Relaxed crystal structures

BaSnSb2 (I4/mcm), relaxed in r2SCAN:
{"group": "I4/mcm", "cell": {"a": 8.531, "c": 7.535}, "sites": [["Ba", "4a", 0, 0, 0.25], ["Sn", "4b", 0, 0.5, 0.25], ["Sb", "8h", 0.181, 0.681, 0]]}

SrCuSb2 (Pnma), relaxed in r2SCAN:
{"group": "Pnma", "cell": {"a": 21.512, "b": 4.423, "c": 4.486}, "sites": [["Sr", "4c", 0.1272, 0.25, 0.2222], ["Cu", "4c", 0.2506, 0.25, 0.7231], ["Sb", "4c", 0.002, 0.25, 0.7121], ["Sb", "4c", 0.3143, 0.25, 0.2231]]}

BaSnSb2 (P4/nmm), relaxed in r2SCAN:
{"group": "P4/nmm", "origin": 2, "cell": {"a": 4.811, "c": 12.383}, "sites": [["Ba", "2c", 0.25, 0.25, 0.2891], ["Sn", "2a", 0.75, 0.25, 0], ["Sb", "2b", 0.75, 0.25, 0.5], ["Sb", "2c", 0.25, 0.25, 0.8363]]}
